Relaxed surfaces of CdHg2 (Pnnm)

Miller indices refer to the conventional cell with roughly a = 4.1 Å, b = 8.7 Å, c = 4.0 Å. A slab's termination, or an adsorbate's site, needn't be the most stable one. Unless it was free, the lattice is the bulk crystal's, which may come from another functional.

A (101) slab (10 Cd and 20 Hg atoms), relaxed in r2SCAN with the first 6 atoms held:
30
Lattice="5.7984 0 0 0 8.601 0 0 0 26.4064" pbc="T T F"
Hg 2.795 5.732 12.988
Hg 5.695 7.169 12.988
Cd 3.014 0 13.203
Cd 0.114 4.301 13.203
Hg 0.333 1.432 13.419
Hg 3.232 2.869 13.419
Hg 2.609 5.739 7.318
Hg 5.508 7.162 7.318
Hg 0.247 1.442 7.507
Hg 3.146 2.858 7.507
Cd 2.888 0.012 7.554
Cd 5.788 4.288 7.554
Hg 5.581 5.712 10.233
Hg 2.682 7.19 10.233
Cd 0.045 0.003 10.302
Cd 2.944 4.298 10.302
Hg 3.235 1.46 10.527
Hg 0.336 2.841 10.527
Hg 5.691 5.76 15.879
Hg 2.792 7.141 15.879
Cd 3.083 4.303 16.104
Cd 0.184 8.598 16.104
Hg 3.345 1.411 16.174
Hg 0.446 2.889 16.174
Cd 0.24 4.313 18.852
Hg 2.881 5.743 18.899
Hg 5.78 7.159 18.899
Cd 3.139 8.589 18.852
Hg 0.519 1.439 19.088
Hg 3.418 2.862 19.088

A (101) slab (10 Cd and 20 Hg atoms), relaxed in r2SCAN with the first 12 atoms held:
30
Lattice="5.7984 0 0 0 8.601 0 0 0 28.8747" pbc="T T F"
Hg 5.656 5.732 12.773
Hg 2.757 7.169 12.773
Cd 0.076 0 12.988
Cd 2.975 4.301 12.988
Hg 3.194 1.432 13.203
Hg 0.294 2.869 13.203
Hg 2.795 5.732 15.671
Hg 5.695 7.169 15.671
Cd 3.014 0 15.887
Cd 0.114 4.301 15.887
Hg 0.333 1.432 16.102
Hg 3.232 2.869 16.102
Hg 2.404 0.362 7.37
Hg 5.317 3.202 7.457
Cd 5.3 0.3 7.592
Hg 5.492 6.113 8.306
Hg 2.61 6.225 9.669
Hg 3.409 3.257 10.156
Hg 0.863 0.944 10.277
Cd 0.52 4.045 10.339
Cd 3.781 0.263 10.359
Cd 2.208 4.563 18.516
Cd 5.469 8.346 18.536
Hg 5.126 5.245 18.598
Hg 2.58 7.558 18.718
Hg 3.379 1.925 19.206
Hg 0.497 1.813 20.569
Cd 0.689 4.6 21.282
Hg 0.672 7.503 21.417
Hg 3.585 4.663 21.505

A (111) slab (20 Cd and 40 Hg atoms), relaxed in r2SCAN with the first 22 atoms held:
60
Lattice="5.7984 0 0 -0.0762 18.1529 0 0 0 28.1155" pbc="T T F"
Hg 2.719 4.575 11.564
Hg 5.58 13.651 11.564
Hg 5.618 5.937 12.023
Hg 2.681 15.013 12.023
Cd 2.937 7.225 12.684
Cd 0 16.301 12.684
Hg 0.256 8.512 13.346
Hg 3.117 17.589 13.346
Hg 0.294 0.798 13.805
Hg 3.156 9.874 13.805
Cd 2.975 2.223 14.058
Cd 0.038 11.3 14.058
Hg 5.656 3.649 14.311
Hg 2.719 12.725 14.311
Hg 2.757 5.011 14.77
Hg 5.618 14.087 14.77
Cd 0.076 6.299 15.431
Cd 2.937 15.375 15.431
Hg 3.194 7.587 16.093
Hg 0.256 16.663 16.093
Hg 0.294 8.949 16.552
Hg 3.156 18.025 16.552
Hg 4.122 0.467 7.398
Cd 1.277 18.122 7.76
Hg 1.146 10.087 7.886
Hg 3.863 11.339 8.17
Hg 2.889 3.427 8.304
Hg 5.569 15.724 8.252
Cd 0.11 2.562 8.447
Hg 5.375 5.353 8.802
Cd 0.466 12.907 8.753
Hg 2.973 14.347 8.826
Hg 2.602 6.591 9.08
Cd 0.097 8.057 9.798
Cd 3.233 17.109 10.01
Hg 3.272 9.29 10.541
Hg 0.419 0.183 10.623
Hg 3.263 1.709 11.023
Hg 0.334 10.711 11.124
Cd 2.975 12.142 11.309
Cd 0.149 3.058 11.415
Cd 0.003 1.389 16.7
Cd 2.9 10.457 16.806
Hg 5.541 11.889 16.991
Hg 2.688 2.738 17.092
Hg 5.532 4.264 17.493
Hg 2.602 13.31 17.574
Cd 2.642 5.491 18.105
Cd -0.021 14.542 18.318
Hg 3.272 16.009 19.036
Hg 2.902 8.253 19.289
Hg 0.5 17.247 19.314
Cd 5.409 9.693 19.363
Cd 0.043 1.885 19.669
Hg 3.062 1.02 19.812
Hg 0.306 6.876 19.864
Hg 2.012 11.261 19.945
Hg 4.729 12.513 20.23
Cd 4.598 4.478 20.355
Hg 1.829 3.98 20.718

A (001) slab (16 Cd and 32 Hg atoms), relaxed in r2SCAN with the first 18 atoms held:
48
Lattice="8.2539 0 0 0 8.601 0 0 0 30.6721" pbc="T T F"
Hg 2.37 1.432 13.3
Hg 6.497 1.432 13.3
Cd 2.063 4.301 13.3
Cd 6.19 4.301 13.3
Hg 1.757 7.169 13.3
Hg 5.884 7.169 13.3
Cd 0 0 15.336
Cd 4.127 0 15.336
Hg 0.307 2.869 15.336
Hg 4.434 2.869 15.336
Hg 3.82 5.732 15.336
Hg 7.947 5.732 15.336
Hg 2.37 1.432 17.373
Hg 6.497 1.432 17.373
Cd 2.063 4.301 17.373
Cd 6.19 4.301 17.373
Hg 1.757 7.169 17.373
Hg 5.884 7.169 17.373
Hg 4.154 2.822 7.474
Hg 4.1 5.779 7.474
Cd 4.127 0 8.249
Hg 1.573 1.484 8.745
Hg 6.789 1.537 8.71
Hg 1.465 7.064 8.71
Hg 6.681 7.117 8.745
Cd 2.089 4.298 9.428
Cd 6.165 4.303 9.428
Cd 4.127 0 11.206
Cd 0 0 11.27
Hg 0.222 2.848 11.306
Hg 4.352 2.831 11.29
Hg 3.902 5.77 11.29
Hg 8.032 5.753 11.306
Cd 4.127 0 19.402
Hg 0.225 2.831 19.382
Hg 4.349 2.848 19.366
Hg 3.905 5.753 19.366
Hg 8.029 5.77 19.382
Cd 0 0 19.467
Cd 2.038 4.303 21.244
Cd 6.216 4.298 21.244
Hg 5.7 1.484 21.927
Hg 2.554 7.117 21.927
Hg 2.662 1.537 21.962
Hg 5.592 7.064 21.962
Cd 0 0 22.423
Hg 0.027 2.822 23.198
Hg 8.227 5.779 23.198

A (120) slab (10 Cd and 20 Hg atoms), relaxed in r2SCAN with the first 12 atoms held:
30
Lattice="4.073 0 0 0 11.9207 0 0 0 28.5495" pbc="T T F"
Hg 2.037 6.323 11.38
Cd 0 8.572 11.656
Hg 2.037 10.822 11.933
Hg 0 1.367 12.427
Cd 2.037 4.041 13.145
Hg 0 6.715 13.864
Hg 2.037 9.18 14.358
Cd 0 11.43 14.634
Hg 2.037 1.759 14.911
Hg 0 4.224 15.404
Cd 2.037 6.898 16.123
Hg 0 9.572 16.842
Hg 2.037 3.315 7.369
Hg 0 1.221 7.953
Cd 0 5.235 8.15
Hg 2.037 7.246 8.408
Hg 0 9.263 8.757
Cd 2.037 11.238 8.938
Cd 2.037 1.868 10.35
Hg 0 4.057 10.8
Hg 2.037 0.114 17.471
Cd 0 2.254 17.744
Hg 2.037 4.492 17.826
Hg 0 6.97 18.426
Cd 2.037 9.608 19.231
Cd 0 4.281 20.184
Hg 0 11.757 20.277
Hg 2.037 2.111 20.751
Hg 0 8.489 21.201
Hg 2.037 6.186 21.317
